Relaxed surfaces of SiCo3Mn2 (P-3m1)

Miller indices refer to the conventional cell with roughly a = 4.0 Å, c = 4.9 Å. A slab's termination, or an adsorbate's site, needn't be the most stable one. Unless it was free, the lattice is the bulk crystal's, which may come from another functional.

A (01-12) slab (18 Co, 12 Mn and 6 Si atoms, net moment 61 μB), relaxed in r2SCAN:
36
Lattice="3.9664 0 0 0 8.4244 0 0 0 24.2461" pbc="T T F"
Co 0 1.372 7.084
Mn 1.983 2.886 7.098
Co 0 4.342 7.107
Co 0 6.947 7.149
Mn 1.983 8.36 7.139
Si 1.983 5.629 7.304
Si 0 0.002 9.127
Co 1.983 1.386 9.116
Mn 0 2.789 9.086
Mn 0 5.626 9.15
Co 1.983 4.205 9.161
Co 1.983 7.041 9.16
Mn 1.983 0.012 11.121
Co 0 1.406 11.104
Si 1.983 2.791 11.13
Co 0 4.192 11.129
Co 0 7.018 11.132
Mn 1.983 5.599 11.162
Co 1.983 1.385 13.114
Mn 0 2.805 13.084
Co 1.983 4.211 13.117
Si 0 5.613 13.116
Co 1.983 6.998 13.142
Mn 0 8.391 13.125
Co 0 1.362 15.086
Mn 1.983 2.778 15.096
Co 0 4.199 15.085
Co 0 7.018 15.13
Si 1.983 8.402 15.119
Mn 1.983 5.615 15.16
Si 0 2.774 16.942
Mn 0 0.044 17.107
Co 1.983 1.457 17.097
Co 1.983 4.062 17.139
Mn 0 5.517 17.149
Co 1.983 7.032 17.162

A (11-20) slab (18 Co, 12 Mn and 6 Si atoms, net moment 60.5 μB), relaxed in r2SCAN:
36
Lattice="4.8757 0 0 0 6.87 0 0 0 24.196" pbc="T T F"
Co 2.438 0 7.103
Co 4.064 2.217 7.114
Mn 1.586 2.299 7.107
Mn 3.29 4.571 7.107
Co 0.812 4.653 7.114
Si 0 0 7.269
Mn 3.257 1.143 9.108
Co 0.803 1.158 9.142
Si 0 3.435 9.107
Co 2.438 3.435 9.106
Mn 1.619 5.727 9.108
Co 4.072 5.712 9.142
Si 0 0 11.12
Co 2.438 0 11.103
Mn 1.614 2.295 11.11
Co 4.074 2.287 11.1
Co 0.801 4.583 11.1
Mn 3.261 4.575 11.11
Co 0.801 1.148 13.096
Mn 3.261 1.14 13.086
Si 0 3.435 13.076
Co 2.438 3.435 13.093
Mn 1.614 5.73 13.086
Co 4.074 5.722 13.096
Si 0 0 15.089
Co 2.438 0 15.09
Mn 1.619 2.292 15.088
Co 4.072 2.277 15.054
Co 0.803 4.593 15.054
Mn 3.257 4.578 15.088
Si 0 3.435 16.927
Mn 3.29 1.136 17.089
Co 0.812 1.218 17.082
Co 2.438 3.435 17.093
Mn 1.586 5.734 17.089
Co 4.064 5.652 17.082

A (10-11) slab (12 Co, 8 Mn and 4 Si atoms, net moment 42.4 μB), relaxed in r2SCAN with the first 12 atoms held:
24
Lattice="3.9664 0 0 1.9832 5.9642 0 0 0 24.1234" pbc="T T F"
Mn 3.966 3.983 9.948
Mn 3.966 0.032 9.966
Si 1.983 2.008 9.957
Co 1.983 0.033 11.367
Co 3.966 2.004 11.355
Co 1.983 4 11.361
Si 3.966 0.029 12.765
Mn 1.983 2.004 12.756
Mn 3.966 4.018 12.774
Co 1.983 0.026 14.163
Co 3.966 2.022 14.169
Co 1.983 4.019 14.175
Mn 1.983 2.069 7.023
Mn 1.983 5.883 7.024
Si 3.967 3.989 7.369
Co 1.983 0.033 8.479
Co 3.966 1.991 8.49
Co 1.983 3.967 8.539
Si 3.966 4.014 15.52
Mn 3.966 0.047 15.593
Mn 1.983 2.027 15.601
Co 3.966 2.098 17.131
Co 1.983 4.023 17.083
Co 3.966 5.922 17.126

A (21-30) slab (24 Co, 16 Mn and 8 Si atoms, net moment 82.2 μB), relaxed in r2SCAN with the first 20 atoms held:
48
Lattice="4.8757 0 0 0 10.4941 0 0 0 24.2337" pbc="T T F"
Co 0.802 5.247 10.169
Mn 3.266 5.247 10.169
Mn 1.609 2.998 10.602
Co 4.073 2.998 10.602
Si 0 0.75 11.035
Co 2.438 0.75 11.035
Co 0.802 8.995 11.468
Mn 3.266 8.995 11.468
Mn 1.609 6.746 11.9
Co 4.073 6.746 11.9
Si 0 4.497 12.333
Co 2.438 4.497 12.333
Co 0.802 2.249 12.766
Mn 3.266 2.249 12.766
Mn 1.609 0 13.199
Co 4.073 0 13.199
Si 0 8.245 13.632
Co 2.438 8.245 13.632
Co 0.802 5.997 14.064
Mn 3.266 5.997 14.064
Co 2.39 0.011 7.131
Si 4.838 10.471 7.314
Co 0.795 8.298 7.548
Mn 3.276 8.252 7.542
Co 4.078 5.919 8.006
Mn 1.594 5.985 7.971
Co 2.42 3.738 8.415
Si 4.872 3.755 8.542
Co 0.829 1.546 8.797
Mn 3.282 1.499 8.843
Co 4.059 9.729 9.343
Mn 1.609 9.758 9.292
Co 2.435 7.494 9.718
Si 4.874 7.485 9.729
Mn 1.631 3.748 14.52
Co 4.084 3.726 14.485
Si 0.032 1.502 14.902
Co 2.458 1.501 14.941
Mn 3.263 9.735 15.33
Co 0.779 9.76 15.372
Co 4.067 7.449 15.835
Mn 1.603 7.526 15.837
Si 0.008 5.198 16.102
Co 2.467 5.242 16.278
Co 0.833 3.033 16.687
Mn 3.314 2.984 16.697
Co 4.208 0.705 17.038
Mn 1.725 0.691 17.109

A (22-41) slab (33 Co, 22 Mn and 11 Si atoms, net moment 114.6 μB), relaxed in r2SCAN with the first 26 atoms held:
66
Lattice="6.87 0 0 3.435 9.9511 0 0 0 24.8079" pbc="T T F"
Co 9.16 9.551 10.375
Mn 1.145 0.391 10.536
Co 3.435 1.203 10.701
Mn 5.725 2.015 10.866
Co 1.145 2.806 11.027
Si 3.435 3.592 11.187
Co 5.725 4.378 11.347
Mn 8.015 5.169 11.507
Co 3.435 5.981 11.673
Mn 5.725 6.793 11.838
Co 8.015 7.584 11.999
Si 3.435 8.37 12.158
Co 5.725 9.156 12.318
Mn 8.015 9.947 12.479
Co 6.87 0.808 12.644
Mn 2.29 1.62 12.809
Co 4.58 2.411 12.97
Si 6.87 3.197 13.13
Co 2.29 3.983 13.29
Mn 4.58 4.774 13.451
Co 6.87 5.586 13.616
Mn 2.29 6.398 13.781
Co 4.58 7.189 13.942
Si 6.87 7.975 14.102
Co 9.16 8.761 14.262
Mn 4.58 9.552 14.423
Co 7.741 3.498 7.29
Si 3.329 4.399 7.46
Co 5.663 4.93 7.499
Mn 7.986 5.888 7.571
Co 3.402 6.793 7.751
Mn 5.719 7.543 7.876
Co 8.072 8.368 8.067
Si 3.456 9.14 8.4
Co 5.672 9.931 8.4
Mn 4.595 0.815 8.536
Co 6.951 1.626 8.689
Mn 2.335 2.42 8.913
Co 4.622 3.222 9.055
Si 6.841 3.982 9.349
Co 2.249 4.776 9.444
Mn 4.562 5.58 9.55
Co 6.86 6.378 9.706
Mn 9.147 7.187 9.875
Co 4.595 7.967 10.06
Si 6.872 8.771 10.188
Co 3.436 0.412 14.615
Mn 5.728 1.209 14.771
Co 1.169 2.024 14.896
Si 3.448 2.805 15.079
Co 5.726 3.591 15.221
Mn 8.034 4.402 15.413
Co 3.465 5.209 15.584
Mn 5.751 5.996 15.755
Co 8.018 6.805 15.889
Si 3.397 7.602 15.928
Co 5.646 8.355 16.247
Mn 8.011 9.122 16.413
Co 6.867 0.005 16.584
Mn 2.299 0.864 16.731
Co 4.665 1.632 16.905
Si 6.893 2.415 16.874
Co 2.266 3.234 17.224
Mn 4.623 3.99 17.379
Co 7.015 4.692 17.532
Mn 2.405 5.804 17.657

A (02-23) slab (27 Co, 18 Mn and 9 Si atoms, net moment 92.9 μB), relaxed in r2SCAN with the first 20 atoms held:
54
Lattice="3.9664 0 0 -1.9832 14.1875 0 0 0 24.7191" pbc="T T F"
Mn 0 11.111 10.496
Co 1.983 12.512 10.681
Mn 0 13.913 10.867
Co 0 1.112 11.067
Si 1.983 2.495 11.272
Co 0 3.878 11.476
Mn 1.983 5.265 11.677
Co 0 6.666 11.862
Mn 1.983 8.067 12.047
Co 0 9.453 12.248
Si 1.983 10.836 12.452
Co 0 12.219 12.656
Mn 1.983 13.606 12.857
Co 1.983 0.819 13.042
Mn 0 2.22 13.228
Co 1.983 3.607 13.428
Si 0 4.99 13.633
Co 1.983 6.373 13.837
Mn 0 7.76 14.038
Co 1.983 9.161 14.223
Co 0 1.512 7.255
Mn 1.983 3.055 7.282
Co 0 4.554 7.509
Si 1.983 5.815 7.877
Co 0 7.148 7.905
Mn 1.983 8.568 8.106
Co 0 10.006 8.278
Mn 1.983 11.507 8.479
Co 0 12.926 8.693
Si 0 0.013 9.04
Co 1.983 1.33 9.039
Mn 0 2.761 9.258
Co 1.983 4.149 9.51
Mn 0 5.564 9.698
Co 1.983 6.968 9.906
Si 0 8.348 10.082
Co 1.983 9.721 10.268
Mn 0 10.558 14.47
Co 1.983 11.951 14.642
Si 0 13.32 14.819
Co 0 0.508 14.995
Mn 1.983 1.912 15.198
Co 0 3.338 15.42
Mn 1.983 4.724 15.676
Co 0 6.181 15.863
Si 1.983 7.502 15.866
Co 0 8.739 16.242
Mn 1.983 10.181 16.437
Co 0 11.674 16.658
Mn 1.983 13.101 16.803
Co 1.983 0.308 16.995
Si 0 1.625 17.036
Co 1.983 2.854 17.394
Mn 0 4.35 17.667

A (12-31) slab (27 Co, 18 Mn and 9 Si atoms, net moment 91.1 μB), relaxed in r2SCAN with the first 20 atoms held:
54
Lattice="6.2853 0 0 -0.0277 8.4243 0 0 0 25.3663" pbc="T T F"
Mn 3.752 0.948 10.699
Co 3.115 7.024 10.904
Mn 2.506 4.675 11.109
Co 1.881 2.338 11.319
Si 1.252 0.004 11.531
Co 0.595 6.095 11.743
Mn 6.255 3.758 11.953
Co 5.646 1.409 12.158
Mn 5.009 7.484 12.363
Co 4.384 5.147 12.574
Si 3.755 2.814 12.786
Co 3.125 0.48 12.997
Mn 2.472 6.567 13.208
Co 1.863 4.218 13.413
Mn 1.255 1.869 13.618
Co 0.601 7.957 13.828
Si 6.258 5.623 14.04
Co 5.628 3.289 14.252
Mn 5.003 0.952 14.463
Co 4.366 7.028 14.668
Co 1.73 7.151 7.176
Mn 1.335 4.656 7.32
Co 0.773 2.162 7.621
Co 5.653 6.124 7.96
Si 6.191 8.41 7.955
Mn 5.022 3.728 8.101
Co 4.374 1.382 8.37
Mn 3.746 7.455 8.59
Co 3.155 5.133 8.81
Si 2.524 2.826 9.105
Co 1.899 0.527 9.191
Mn 1.242 6.564 9.417
Co 0.611 4.207 9.623
Mn 6.271 1.868 9.844
Co 5.631 7.939 10.115
Si 5.016 5.618 10.272
Co 4.389 3.295 10.472
Mn 3.758 4.686 14.89
Co 3.112 2.335 15.093
Si 2.482 0.007 15.279
Co 1.861 6.118 15.469
Mn 1.249 3.751 15.724
Co 0.598 1.41 15.956
Mn 6.224 7.476 16.182
Si 4.978 2.804 16.446
Co 5.637 5.085 16.37
Co 4.309 0.532 16.701
Mn 3.798 6.61 17.057
Co 3.154 4.228 17.208
Mn 2.45 1.893 17.491
Si 1.293 5.609 17.612
Co 1.843 7.902 17.624
Co 0.422 3.45 17.945
Mn 6.094 0.959 18.234

A (21-30) slab (24 Co, 16 Mn and 8 Si atoms, net moment 83.9 μB), relaxed in r2SCAN:
48
Lattice="4.8757 0 0 0 10.4941 0 0 0 24.2337" pbc="T T F"
Mn 1.509 9.786 7.14
Co 3.968 9.789 7.235
Co 2.422 7.519 7.528
Si 4.831 7.555 7.696
Co 0.805 5.351 7.938
Mn 3.289 5.243 7.954
Co 4.068 2.909 8.391
Mn 1.593 3.004 8.363
Co 2.48 0.752 8.813
Si 0.009 0.72 8.977
Co 0.793 9.002 9.336
Mn 3.24 8.983 9.326
Mn 1.613 6.739 9.722
Co 4.068 6.734 9.759
Si 0.006 4.497 10.136
Co 2.443 4.496 10.133
Co 0.819 2.27 10.577
Mn 3.279 2.261 10.577
Mn 1.627 0.016 11.031
Co 4.079 10.489 11.057
Co 2.42 8.237 11.483
Si 4.861 8.229 11.492
Co 0.79 5.994 11.905
Mn 3.25 5.986 11.911
Mn 1.626 3.759 12.322
Co 4.085 3.75 12.328
Si 0.014 1.515 12.742
Co 2.456 1.508 12.75
Co 0.797 9.75 13.177
Mn 3.249 9.728 13.203
Mn 1.597 7.484 13.657
Co 4.056 7.474 13.656
Co 2.432 5.249 14.101
Si 4.87 5.248 14.097
Co 0.807 3.011 14.474
Mn 3.263 3.005 14.512
Co 4.083 0.742 14.898
Mn 1.636 0.761 14.907
Si 4.866 9.024 15.257
Co 2.396 8.993 15.42
Co 0.808 6.836 15.843
Mn 3.283 6.741 15.871
Co 4.071 4.394 16.296
Mn 1.586 4.501 16.28
Si 0.045 2.19 16.537
Co 2.454 2.225 16.706
Co 0.908 10.45 16.998
Mn 3.367 10.452 17.094

A (02-23) slab (27 Co, 18 Mn and 9 Si atoms, net moment 92.5 μB), relaxed in r2SCAN with the first 20 atoms held:
54
Lattice="3.9664 0 0 -1.9832 14.1875 0 0 0 24.7037" pbc="T T F"
Co 0 12.219 10.481
Mn 1.983 13.606 10.681
Co 1.983 0.819 10.867
Mn 0 2.22 11.052
Co 1.983 3.607 11.253
Si 0 4.99 11.457
Co 1.983 6.373 11.661
Mn 0 7.76 11.862
Co 1.983 9.161 12.047
Mn 0 10.562 12.233
Co 1.983 11.948 12.433
Si 0 13.331 12.637
Co 0 0.527 12.842
Mn 1.983 1.913 13.042
Co 0 3.314 13.228
Mn 1.983 4.715 13.413
Co 0 6.102 13.614
Si 1.983 7.485 13.818
Co 0 8.868 14.022
Mn 1.983 10.255 14.223
Mn 0 2.719 7.079
Co 1.983 4.129 7.348
Mn 0 5.589 7.447
Co 1.983 7.069 7.678
Si 0 8.324 8.069
Co 1.983 9.655 8.087
Mn 0 11.091 8.294
Co 1.983 12.491 8.492
Mn 0 13.941 8.635
Co 0 1.137 8.923
Si 1.983 2.525 9.169
Co 0 3.859 9.28
Mn 1.983 5.27 9.457
Co 0 6.653 9.691
Mn 1.983 8.067 9.882
Co 0 9.469 10.091
Si 1.983 10.846 10.272
Co 0 11.661 14.4
Mn 1.983 13.057 14.655
Co 1.983 0.261 14.828
Si 0 1.631 14.998
Co 1.983 2.999 15.171
Mn 0 4.42 15.371
Co 1.983 5.831 15.663
Mn 0 7.223 15.805
Co 1.983 8.654 16.009
Si 0 9.979 16.049
Co 1.983 11.242 16.416
Mn 0 12.681 16.617
Co 1.983 14.177 16.838
Mn 1.983 1.422 17.001
Co 0 2.807 17.14
Si 1.983 4.085 17.228
Co 0 5.374 17.508

A (01-13) slab (21 Co, 14 Mn and 7 Si atoms, net moment 73 μB), relaxed in r2SCAN with the first 16 atoms held:
42
Lattice="3.9664 0 0 -1.9832 11.4003 0 0 0 24.3237" pbc="T T F"
Si 0 6.21 10.314
Co 1.983 4.832 10.549
Mn 0 3.452 10.789
Co 1.983 2.062 11.048
Mn 0 0.673 11.307
Co 0 10.693 11.547
Si 1.983 9.315 11.783
Co 0 7.937 12.018
Mn 1.983 6.557 12.258
Co 0 5.167 12.517
Mn 1.983 3.778 12.776
Co 0 2.398 13.016
Si 1.983 1.02 13.252
Co 1.983 11.042 13.487
Mn 0 9.662 13.727
Co 1.983 8.272 13.986
Co 1.983 1.379 7.251
Si 1.983 11.395 7.484
Co 0 10.145 7.571
Mn 1.983 8.714 7.787
Co 0 7.209 8.05
Mn 1.983 5.793 8.349
Co 0 4.394 8.583
Si 1.983 3.103 8.943
Co 0 1.788 8.963
Mn 1.983 0.351 9.358
Co 1.983 10.354 9.597
Mn 0 8.947 9.777
Co 1.983 7.57 10.044
Mn 0 6.879 14.235
Co 1.983 5.486 14.475
Si 0 4.139 14.715
Co 1.983 2.765 14.978
Mn 0 1.389 15.195
Co 0 11.36 15.452
Mn 1.983 9.957 15.783
Co 0 8.514 15.998
Si 1.983 7.205 16.056
Co 0 5.94 16.445
Mn 1.983 4.524 16.706
Co 0 3.178 16.91
Mn 1.983 1.696 17.235

A (31-40) slab (33 Co, 22 Mn and 11 Si atoms, net moment 111.6 μB), relaxed in r2SCAN:
66
Lattice="4.8757 0 0 0 14.3011 0 0 0 24.4421" pbc="T T F"
Mn 3.163 12.135 7.135
Co 0.678 12.132 7.212
Co 2.403 3.853 7.438
Si 4.855 3.817 7.629
Mn 1.573 9.898 7.746
Co 4.06 9.855 7.785
Mn 3.269 1.631 8.036
Co 0.801 1.668 8.075
Co 2.418 7.694 8.369
Si 4.865 7.732 8.51
Co 4.096 13.736 8.727
Mn 1.616 13.754 8.767
Co 0.835 5.542 8.946
Mn 3.291 5.496 8.997
Co 2.418 11.541 9.367
Si 4.844 11.545 9.405
Mn 1.614 3.307 9.653
Co 4.058 3.286 9.716
Mn 3.252 9.344 9.985
Co 0.798 9.368 10.017
Si 0.01 1.09 10.316
Co 2.451 1.109 10.306
Mn 1.62 7.149 10.601
Co 4.075 7.143 10.636
Co 0.798 13.197 10.969
Mn 3.264 13.199 10.957
Si 0.021 4.953 11.246
Co 2.443 4.953 11.245
Mn 1.613 11.006 11.6
Co 4.068 10.993 11.604
Mn 3.256 2.746 11.918
Co 0.798 2.755 11.895
Si 0 8.801 12.221
Co 2.438 8.801 12.221
Co 4.078 0.546 12.547
Mn 1.62 0.555 12.524
Co 0.808 6.608 12.838
Mn 3.263 6.595 12.842
Co 2.433 12.649 13.197
Si 4.855 12.649 13.196
Mn 1.612 4.402 13.485
Co 4.078 4.405 13.473
Co 0.801 10.458 13.806
Mn 3.256 10.452 13.842
Co 2.425 2.191 14.136
Si 4.866 2.21 14.126
Co 4.078 8.233 14.426
Mn 1.624 8.257 14.457
Co 0.818 0.015 14.727
Mn 3.262 14.295 14.79
Si 0.031 6.056 15.037
Co 2.457 6.061 15.076
Mn 1.585 12.105 15.445
Co 4.04 12.06 15.496
Mn 3.26 3.847 15.675
Co 0.78 3.866 15.715
Si 0.01 9.869 15.932
Co 2.458 9.907 16.073
Co 4.075 1.632 16.367
Mn 1.606 1.67 16.407
Co 0.816 7.747 16.657
Mn 3.303 7.704 16.696
Si 0.021 13.785 16.813
Co 2.473 13.749 17.004
Co 4.197 5.469 17.23
Mn 1.713 5.466 17.307
